Relaxed surfaces of GeAsCuTe (Pmn21)

Miller indices refer to the conventional cell with roughly a = 4.1 Å, b = 8.2 Å, c = 5.8 Å. A slab's termination, or an adsorbate's site, needn't be the most stable one. Unless it was free, the lattice is the bulk crystal's, which may come from another functional.

A (010) slab (4 As, 4 Cu, 4 Ge and 4 Te atoms), relaxed in r2SCAN+rVV10:
16
Lattice="4.0966 0 0 0 5.7316 0 0 0 28.6323" pbc="T T F"
Te 0 1.42 6.997
Cu 2.048 2.68 7.683
As 2.048 4.462 9.132
Ge 0 0.199 9.271
Ge 2.048 3.044 11.141
As 0 1.588 11.312
Cu 0 0.183 13.176
Te 2.048 4.456 13.33
Te 0 1.591 15.303
Cu 2.048 3.049 15.456
As 2.048 4.453 17.32
Ge 0 0.179 17.491
Ge 2.048 3.065 19.361
As 0 1.597 19.5
Cu 0 5.545 20.949
Te 2.048 4.286 21.635

A (101) slab (8 As, 8 Cu, 8 Ge and 8 Te atoms), relaxed in r2SCAN+rVV10 with the first 16 atoms held:
32
Lattice="7.0451 0 0 0 8.1851 0 0 0 25.0844" pbc="T T F"
Ge 1.23 0.908 10.463
Cu 4.762 2.967 10.469
Cu 1.239 5.218 10.469
Ge 4.753 7.277 10.463
As 5.906 1.108 11.287
Te 2.386 3.094 11.289
Te 5.908 5.092 11.289
As 2.384 7.077 11.287
Ge 5.893 0.908 13.796
Cu 2.38 2.967 13.802
Cu 5.902 5.218 13.802
Ge 2.371 7.277 13.796
As 3.524 1.108 14.62
Te 0.003 3.094 14.622
Te 3.526 5.092 14.622
As 0.002 7.077 14.62
Ge 3.404 0.846 6.857
Ge 6.927 7.339 6.857
Cu 0.029 2.921 7.763
Cu 3.552 5.264 7.763
Te 4.603 3.011 7.919
Te 1.08 5.174 7.919
As 1.188 0.95 8.029
As 4.71 7.235 8.029
Ge 3.475 0.854 17.097
Ge 6.997 7.331 17.097
Cu 7.022 2.969 17.172
Cu 3.499 5.216 17.172
As 1.182 1.077 17.944
As 4.705 7.109 17.944
Te 4.616 3.044 17.991
Te 1.093 5.141 17.991

A (111) slab (16 As, 16 Cu, 16 Ge and 16 Te atoms), relaxed in r2SCAN+rVV10 with the first 20 atoms held:
64
Lattice="9.1531 0 0 -3.6671 13.6047 0 0 0 26.6103" pbc="T T F"
Te 3.683 0.884 11.806
Cu 5.583 2.584 11.848
Te 1.85 7.687 11.806
Cu 3.75 9.386 11.848
Te 4.553 4.767 12.559
Ge 6.507 6.491 12.619
Te 2.72 11.57 12.559
Ge 4.674 13.293 12.619
As 7.245 1.846 13.307
Ge -0.105 3.527 13.304
As 5.412 8.649 13.307
Ge -1.938 10.33 13.304
Cu 2.653 0.613 14.086
As -0.843 5.782 14.143
Cu 0.819 7.415 14.086
As -2.676 12.584 14.143
Te 1.85 2.857 14.893
Cu 3.75 4.557 14.935
Te 0.016 9.66 14.893
Cu 1.916 11.359 14.935
As -1.304 11.269 7.663
As 0.205 9.305 7.995
As 2.706 1.899 8.096
Te 2.328 12.657 8.293
Te 3.102 5.96 8.362
Ge -0.131 13.252 8.558
Cu 4.086 3.712 8.769
Cu 2.219 10.215 8.757
Ge -0.595 4.766 9.275
Cu 7.297 0.809 9.408
Cu 5.152 6.903 9.392
Te 4.535 9.423 9.395
Te 6.453 3.1 9.486
Ge -2.698 11.255 9.68
Ge 1.744 1.772 10.298
As 7.29 6.704 10.318
Ge -0.192 8.551 10.279
As -3.617 13.549 10.326
Cu 1.022 12.401 10.681
Cu 2.802 5.48 10.826
As 0.948 3.961 11.112
As -0.838 10.732 11.198
Ge 6.563 1.665 15.614
Te 2.751 6.75 15.614
Te 0.908 13.555 15.621
Ge 4.839 8.356 15.744
As 3.71 10.571 16.235
As 5.451 3.728 16.348
Ge 7.199 5.482 16.365
Ge 5.477 12.286 16.4
As 8.278 0.885 17.201
Cu -1.1 9.247 17.174
Cu 0.888 2.582 17.251
As 6.404 7.564 17.395
Cu 1.266 6.73 17.601
Te -1.81 11.569 18.044
Cu 0.216 13.214 18.049
Te -0.151 4.759 18.084
Ge 2.514 10.629 18.365
Ge 6.175 0.776 18.602
Te 2.808 1.857 18.766
Ge 5.164 3.133 18.829
Te 0.859 8.787 18.894
As 1.792 12.42 19.749

A (111) slab (24 As, 24 Cu, 24 Ge and 24 Te atoms), relaxed in r2SCAN+rVV10 with the first 20 atoms held:
96
Lattice="9.1531 0 0 -3.6671 13.6047 0 0 0 32.7839" pbc="T T F"
Te 1.85 2.857 14.893
Cu 3.75 4.557 14.935
Te 0.016 9.66 14.893
Cu 1.916 11.359 14.935
Te 2.72 6.74 15.646
Te 0.886 13.543 15.646
Ge 6.507 1.661 15.705
Ge 4.674 8.464 15.705
As 5.412 3.819 16.394
Ge 7.215 5.5 16.39
As 3.578 10.622 16.394
Ge 5.381 12.303 16.39
As 8.31 0.952 17.229
Cu 0.819 2.586 17.173
As 6.477 7.755 17.229
Cu -1.014 9.388 17.173
Te 0.016 4.83 17.979
Cu 1.916 6.53 18.022
Te -1.817 11.633 17.979
Cu 0.083 13.332 18.022
As -1.346 11.382 7.727
As 2.708 1.997 8.146
As 0.146 9.413 8.053
Te 3.057 6.021 8.307
Te 2.316 12.715 8.302
Ge -0.136 13.349 8.599
Cu 4.112 3.822 8.761
Cu 2.17 10.283 8.867
Ge -0.599 4.889 9.287
Te 4.541 9.456 9.284
Cu 7.291 0.864 9.422
Te 6.478 3.171 9.414
Cu 5.073 6.898 9.443
Ge -2.755 11.345 9.734
Ge -0.337 8.662 10.308
As 0.047 0.049 10.375
Ge 1.778 1.851 10.361
As 7.217 6.765 10.375
Cu 0.988 12.481 10.681
Cu 2.785 5.593 10.789
As 0.95 4.061 11.119
As -0.93 10.826 11.291
Te 1.714 7.767 11.736
Cu 3.681 9.41 11.687
Cu 5.627 2.702 11.769
Te 3.751 0.971 11.855
Te 2.685 11.626 12.487
Te 4.509 4.856 12.554
Ge 4.635 13.372 12.65
Ge 6.477 6.552 12.686
As 7.242 1.952 13.31
Ge -0.085 3.613 13.315
As 5.33 8.714 13.299
Ge -2.003 10.385 13.428
Cu 2.665 0.603 14.088
Cu 0.853 7.427 14.066
As -0.858 5.836 14.187
As -2.729 12.639 14.187
Te 2.716 1.898 18.715
Te 0.87 8.694 18.744
Ge 4.723 3.561 18.773
Ge 2.857 10.387 18.798
As 3.667 5.743 19.334
Ge 7.254 0.584 19.487
Ge 5.434 7.435 19.48
As 1.761 12.538 19.476
As 6.526 2.841 20.294
Cu -0.999 4.519 20.262
As 4.665 9.656 20.307
Cu -2.799 11.281 20.285
Cu 1.924 1.595 21.095
Te 7.315 6.722 21.15
Cu 0.105 8.346 21.136
Te 5.506 13.513 21.114
Te 0.953 3.833 21.733
Ge 2.966 5.531 21.67
Te -0.892 10.57 21.807
Ge 1.167 12.206 21.922
As 3.718 0.822 22.399
As 1.837 7.556 22.494
Ge 3.54 9.342 22.548
Ge 5.495 2.532 22.557
As 4.623 4.746 23.313
Cu 4.362 13.141 23.388
Cu 6.347 6.453 23.493
As 2.743 11.429 23.564
Cu -2.39 10.621 23.783
Te 7.352 1.878 24.224
Cu 0.23 3.527 24.168
Te 5.334 8.652 24.286
Ge 2.547 0.886 24.547
Ge 2.533 4.659 24.723
Te -0.833 5.757 24.954
Ge 1.55 7.013 24.981
Te -2.811 12.678 25.074
As 1.795 2.713 25.869

A (103) slab (12 As, 12 Cu, 12 Ge and 12 Te atoms), relaxed in r2SCAN+rVV10 with the first 16 atoms held:
48
Lattice="8.1851 0 0 0 13.5607 0 0 0 23.374" pbc="T T F"
Te 3.094 2.421 10.595
As 7.077 2.422 10.593
As 1.108 9.202 10.593
Te 5.092 9.201 10.595
Ge 0.908 6.734 11.039
Cu 5.218 6.729 11.049
Cu 2.967 13.509 11.049
Ge 7.277 13.514 11.039
Te 3.094 6.134 12.327
As 7.077 6.134 12.325
As 1.108 12.915 12.325
Te 5.092 12.914 12.327
Cu 2.967 3.661 12.781
Ge 7.277 3.666 12.771
Ge 0.908 10.447 12.771
Cu 5.218 10.442 12.781
Te 6.031 1.876 7.038
Te 2.154 8.656 7.038
As 0.517 1.872 7.147
As 7.668 8.653 7.147
Ge 7.298 6.167 7.423
Ge 0.887 12.947 7.423
Cu 2.917 6.567 8.149
Cu 5.268 13.347 8.149
Te 5.098 5.54 8.815
Te 3.087 12.32 8.815
As 0.996 5.486 8.911
As 7.189 12.266 8.911
Cu 5.225 2.982 9.205
Cu 2.96 9.763 9.205
Ge 0.885 3.012 9.313
Ge 7.3 9.792 9.313
Te 5.09 2.977 14.065
As 1.083 3.091 14.109
Te 3.095 9.757 14.065
As 7.102 9.871 14.109
Ge 0.828 0.613 14.494
Ge 7.357 7.394 14.494
Cu 5.099 0.459 14.616
Cu 3.087 7.239 14.616
As 1.111 6.455 15.589
As 7.074 13.235 15.589
Cu 5.783 4.721 15.664
Cu 2.402 11.501 15.664
Ge 8.132 4.386 15.944
Ge 0.053 11.166 15.944
Te 2.954 0.311 16.026
Te 5.231 7.091 16.026

A (102) slab (10 As, 10 Cu, 10 Ge and 10 Te atoms), relaxed in r2SCAN+rVV10 with the first 16 atoms held:
40
Lattice="8.1851 0 0 0 9.9991 0 0 0 24.8485" pbc="T T F"
Te 3.094 2.444 10.654
As 7.077 2.445 10.652
Cu 2.967 9.93 10.674
Ge 7.277 9.936 10.665
Ge 0.908 6.615 11.839
Cu 5.218 6.608 11.848
As 1.108 9.123 11.827
Te 5.092 9.122 11.828
Cu 2.967 3.287 13.022
Ge 7.277 3.294 13.013
Te 3.094 5.801 13.002
As 7.077 5.802 13.001
As 1.108 2.481 14.175
Te 5.092 2.48 14.177
Ge 0.908 9.972 14.187
Cu 5.218 9.965 14.196
Te 6.118 2.682 6.942
As 0.565 2.57 7.196
Ge 0.88 0.206 7.658
Cu 5.327 0.538 7.908
Ge 7.246 6.512 7.952
Te 3.204 9.183 8.143
As 7.07 9.037 8.397
Cu 3.002 6.79 8.897
Cu 5.227 3.115 9.325
Te 5.175 5.725 9.46
As 0.961 5.872 9.484
Ge 0.901 3.364 9.564
Te 3.097 9.052 15.313
Cu 2.923 6.499 15.447
Ge 7.323 6.572 15.372
As 7.086 9.081 15.35
Ge 0.873 3.425 16.507
Cu 5.122 3.359 16.558
Te 5.133 5.909 16.628
As 1.025 5.84 16.678
Cu 2.367 0.511 17.17
As 7.072 2.255 17.299
Ge 0.011 0.158 17.352
Te 2.997 2.767 17.914

A (122) slab (12 As, 12 Cu, 12 Ge and 12 Te atoms), relaxed in r2SCAN+rVV10 with the first 16 atoms held:
48
Lattice="9.9924 0 0 3.2877 9.4431 0 0 0 24.5602" pbc="T T F"
Cu 5.648 1.439 11.218
Te 9.868 6.148 11.24
As 3.147 8.527 11.208
Ge 5.612 8.529 11.204
As 3.319 1.396 11.292
Cu 9.136 3.741 11.32
Te 6.588 3.773 11.264
Ge 2.481 6.103 11.318
Ge 2.325 2.64 13.24
As 9.852 2.638 13.245
Te 6.581 0.259 13.277
As 3.319 4.95 13.329
Cu 5.648 4.993 13.254
Te 6.588 7.328 13.301
Ge 9.185 0.214 13.355
Cu 9.136 7.295 13.357
Te 9.914 6.092 6.98
Te 3.375 8.615 6.975
Ge 6.031 8.428 7.055
As 3.178 1.501 7.236
As 6.342 3.976 7.152
Cu 8.575 4.166 7.726
Cu 12.251 6.51 7.694
Ge 5.432 1.899 7.943
Cu 8.985 7.153 9.049
Te 6.659 0.09 9.227
Cu 9.231 0.097 9.167
Te 9.819 2.57 9.202
As 3.198 5.038 9.221
Ge 5.686 5.103 9.202
Ge 2.449 2.613 9.299
As 6.637 7.4 9.256
As 9.827 6.09 15.178
Te 6.524 3.766 15.328
Ge 2.284 6.157 15.278
Cu 5.641 8.532 15.347
Te 3.404 1.425 15.37
Ge 9.151 3.69 15.433
As 3.26 8.479 15.364
Cu 6.12 1.236 15.607
Ge 8.545 0.593 16.662
Cu 1.954 2.885 16.823
Cu 5.477 5.427 16.842
Ge 9.075 7.412 17.087
As 9.736 2.558 17.469
Te 3.063 5.102 17.482
Te 6.576 7.527 17.558
As 6.501 0.156 17.748

A (011) slab (6 As, 6 Cu, 6 Ge and 6 Te atoms), relaxed in r2SCAN+rVV10 with the first 8 atoms held:
24
Lattice="4.0966 0 0 0 9.9924 0 0 0 27.289" pbc="T T F"
Cu 0 4.344 11.825
As 0 6.674 11.911
As 2.048 0.14 12.988
Ge 2.048 7.668 12.983
Te 0 3.412 14.198
Ge 0 0.807 14.288
Te 2.048 6.692 15.399
Cu 2.048 4.144 15.464
As 0 3.771 6.888
Cu 0 1.686 7.76
Ge 2.048 4.364 8.204
As 2.048 6.832 8.234
Te 0 0.061 9.583
Ge 0 7.428 9.551
Te 2.048 3.433 10.702
Cu 2.048 0.906 10.779
Cu 0 7.587 16.595
As 0 9.941 16.586
Ge 2.048 1.002 17.645
As 2.048 3.437 17.67
Te 0 6.477 18.91
Ge 0 3.772 19.187
Cu 2.048 7.789 19.4
Te 2.048 0.142 20.052

A (221) slab (12 As, 12 Cu, 12 Ge and 12 Te atoms), relaxed in r2SCAN+rVV10 with the first 16 atoms held:
48
Lattice="9.1531 0 0 -1.8335 12.0344 0 0 0 23.5098" pbc="T T F"
As 7.245 1.681 10.62
Te 4.553 4.696 10.646
Te 1.85 7.711 10.667
As -0.843 10.73 10.692
Ge -0.105 3.306 11.048
Cu 2.653 0.289 11.056
Ge 6.507 6.346 11.146
Cu 3.75 9.342 11.144
Te 1.85 2.251 12.412
As 8.31 5.27 12.437
As 5.412 8.256 12.364
Te 2.72 11.27 12.391
Cu 0.819 6.863 12.801
Ge 7.215 9.881 12.792
Ge 6.507 0.887 12.89
Cu 3.75 3.883 12.888
Te 2.887 7.197 7.006
As 1.058 9.167 7.119
Te 7.04 3.003 7.212
As 8.836 1.013 7.278
Ge 1.659 2.509 7.547
Ge -0.627 5.313 7.522
Cu 2.119 10.929 8.155
Cu 4.969 7.748 8.345
Te 4.505 10.214 8.824
Te 3.58 1.245 8.865
As 7.162 7.051 8.913
As 1.036 4.324 9.095
Cu 2.845 5.912 9.186
Ge -0.111 8.735 9.24
Cu 5.619 2.77 9.323
Ge 6.492 11.861 9.41
As 5.356 2.658 14.085
Te 2.891 5.931 14.098
Te 0.135 8.979 14.153
As 6.475 11.82 14.18
Ge 7.113 4.349 14.483
Cu 0.874 1.46 14.665
Ge 4.917 7.537 14.696
Cu -0.705 6.712 14.785
Cu 2.216 10.478 14.758
Cu 1.175 5.06 15.56
Ge 4.488 11.308 15.635
Te 2.814 0.368 15.928
As 6.499 6.17 15.96
Te -0.322 3.23 16.098
As 3.712 9.142 16.132
Ge 5.193 1.515 16.367

A (111) slab (16 As, 16 Cu, 16 Ge and 16 Te atoms), relaxed in r2SCAN+rVV10 with the first 20 atoms held:
64
Lattice="9.1531 0 0 -3.6671 13.6047 0 0 0 26.6663" pbc="T T F"
Cu 2.653 0.613 11.743
Cu 0.819 7.415 11.743
As -0.843 5.782 11.8
As -2.676 12.584 11.8
Te 1.85 2.857 12.55
Cu 3.75 4.557 12.592
Te 0.016 9.66 12.55
Cu 1.916 11.359 12.592
Te 2.72 6.74 13.304
Te 0.886 13.543 13.304
Ge 6.507 1.661 13.363
Ge 4.674 8.464 13.363
Ge 7.215 5.5 14.048
Ge 5.381 12.303 14.048
As 5.412 3.819 14.051
As 3.578 10.622 14.051
Cu 0.819 2.586 14.83
Cu -1.014 9.388 14.83
As 8.31 0.952 14.887
As 6.477 7.755 14.887
Ge -0.687 4.534 7.084
Te 7.016 2.157 7.262
Ge 1.642 1.794 7.716
As 8.819 0.286 7.921
As 7.147 6.583 7.995
As -1.31 10.543 8.62
Ge -0.46 8.295 8.662
As 0.877 3.836 8.845
Cu 0.347 12.042 9.19
Cu 2.475 5.375 9.343
Te 1.945 7.758 9.315
Te 3.525 0.895 9.371
Cu 5.609 2.401 9.357
Cu 3.591 9.454 10.062
Te 2.671 11.717 10.148
Te 4.635 4.604 10.202
Ge 6.47 6.445 10.329
Ge 4.658 13.432 10.302
As 7.177 1.885 11.032
Ge -0.154 3.527 11.023
Ge -1.926 10.346 10.961
As 5.469 8.617 11.051
Te 0.04 4.835 15.581
Te -1.8 11.644 15.641
Cu 1.887 6.648 15.736
Cu 0.19 13.254 15.735
Te 2.788 1.891 16.355
Ge 4.825 3.575 16.461
Ge 2.929 10.433 16.476
Te 0.775 8.813 16.586
As 3.763 5.765 16.88
Ge 7.093 0.601 17.059
Ge 5.43 7.527 17.072
As 1.785 12.437 17.261
Cu 5.773 11.549 17.61
Cu -1.141 4.414 17.843
Cu 0.346 6.536 17.811
Cu 0.896 2.447 17.946
As 6.401 2.729 18.075
As 4.564 9.602 18.05
Te -0.052 0.195 18.665
Te 7.137 6.68 18.807
Ge 2.616 6.456 18.948
Te 1.004 4.446 19.466

A (110) slab (12 As, 12 Cu, 12 Ge and 12 Te atoms), relaxed in r2SCAN+rVV10 with the first 20 atoms held:
48
Lattice="9.1531 0 0 0 11.4633 0 0 0 25.2582" pbc="T T F"
Cu 5.583 2.745 10.801
As 0.991 4.203 10.793
Cu 5.583 8.476 10.801
As 0.991 9.935 10.793
As 7.245 1.338 11.633
Cu 2.653 5.61 11.625
As 7.245 7.069 11.633
Cu 2.653 11.342 11.625
Ge 9.048 2.756 12.536
Ge 9.048 8.487 12.536
Te 4.553 4.201 12.576
Te 4.553 9.933 12.576
Te 1.85 1.335 13.514
Te 1.85 7.067 13.514
Ge 6.507 5.621 13.554
Ge 6.507 11.353 13.554
Cu 3.75 2.745 14.465
As 8.31 4.203 14.457
Cu 3.75 8.476 14.465
As 8.31 9.935 14.457
As 1.927 4.867 7.329
As 0.227 6.615 7.937
As 8.983 1.194 7.956
Cu 3.84 5.176 8.631
Ge 1.64 8.615 8.703
Cu 5.177 0.224 8.759
Ge 1.386 2.932 8.752
Te 6.252 4.417 8.842
Te 6.658 9.756 8.803
Cu 7.03 2.048 8.895
Te 3.454 1.546 9.827
Ge 8.356 5.642 9.93
Ge 8.383 11.363 9.908
Te 3.56 7.275 9.968
As 5.377 1.311 15.152
As 5.455 7.001 15.336
Cu 0.857 5.588 15.432
Cu 0.775 11.413 15.395
Ge 6.893 2.956 16.142
Cu 1.943 7.761 16.079
Ge 7.252 8.542 16.162
Te 2.928 4.248 16.339
Te 2.836 10.108 16.285
Ge 5.324 5.11 17.154
Ge 4.774 0.249 17.324
Te 8.51 0.97 17.292
Te 9.043 7.042 17.337
As 6.85 10.387 17.842

A (112) slab (10 As, 10 Cu, 10 Ge and 10 Te atoms), relaxed in r2SCAN+rVV10 with the first 16 atoms held:
40
Lattice="9.1531 0 0 -3.6671 9.3024 0 0 0 25.0286" pbc="T T F"
Cu 2.653 0.971 10.531
Te 1.85 3.356 10.548
Ge -1.938 6.346 11.084
As -2.676 8.751 11.127
As 5.412 4.762 11.644
Ge 6.507 2.497 11.711
Te 4.553 0.852 12.227
Cu 1.916 7.859 12.281
Cu 0.819 3.857 12.789
Te 0.016 6.241 12.805
Ge 5.381 9.232 13.341
As -0.843 2.334 13.384
As 3.578 7.647 13.902
Ge 4.674 5.383 13.968
Cu 3.75 1.442 14.538
Te 2.72 3.737 14.484
Te 4.374 4.675 7.324
As -3.183 8.652 7.374
Ge 6.292 6.276 7.788
Te 2.893 0.346 7.997
Cu 5.43 2.825 8.531
Ge 0.072 3.386 8.527
Cu 0.463 7.678 8.852
As -0.824 5.742 8.963
As 7.346 1.987 9.467
Ge 4.622 8.96 9.502
Cu 3.825 4.879 9.872
Te 2.695 7.24 9.906
Te -1.775 9.075 15.038
Cu -1.006 6.651 15.121
Ge 7.167 2.755 15.593
As 6.376 5.149 15.721
Ge 2.758 8.374 16.166
As 5.4 1.264 16.286
Cu 1.934 4.596 16.671
Cu 0.297 0.366 16.893
Te 0.798 6.809 16.942
Te 0.04 2.823 17.304
Ge 4.263 5.373 17.267
As 4.631 7.765 17.566

A (210) slab (12 As, 12 Cu, 12 Ge and 12 Te atoms), relaxed in r2SCAN+rVV10:
48
Lattice="5.7316 0 0 0 16.8751 0 0 0 25.7413" pbc="T T F"
Ge 3.536 9.692 7.478
Te 4.54 12.175 7.502
As 0.822 1.321 7.629
Te 1.215 6.03 7.978
Cu 0.43 3.569 8.266
Cu 3.707 14.381 8.487
Ge 5.592 8.272 8.72
As 4.675 16.616 8.655
Ge 2.724 1.277 9.225
As 1.681 9.947 9.253
Cu 0.26 11.843 9.561
Te 4.076 3.538 9.656
Cu 2.74 5.699 9.976
Te 1.656 13.979 9.951
As 4.322 7.369 10.654
Ge 0.136 16.033 10.721
Ge 2.966 9.327 11.221
As 1.461 1.111 11.33
Cu 5.649 2.934 11.578
Te 4.511 11.43 11.643
Te 1.452 4.93 12.05
Cu 2.996 13.44 12.036
As 4.358 15.285 12.541
Ge 0.07 7.062 12.594
Ge 2.936 0.381 13.147
As 1.492 9.033 13.2
Te 4.318 2.513 13.692
Cu 0.13 10.878 13.705
Te 1.645 12.888 14.098
Cu 2.783 4.509 14.163
As 4.327 6.332 14.411
Ge 0.1 14.991 14.52
Ge 3.002 8.285 15.021
As 1.456 0.074 15.087
Cu 5.606 1.744 15.765
Te 4.521 10.339 15.79
Te 1.211 3.905 16.085
Cu 3.126 12.475 16.181
Ge 5.59 6.166 16.517
As 4.547 14.371 16.488
Ge 2.727 16.046 17.022
As 1.809 7.702 17.086
Cu 0.841 9.937 17.254
Cu 3.296 3.874 17.475
Te 4.081 1.413 17.763
As 3.688 6.122 18.113
Te 1.674 12.143 18.239
Ge 0.67 14.626 18.263
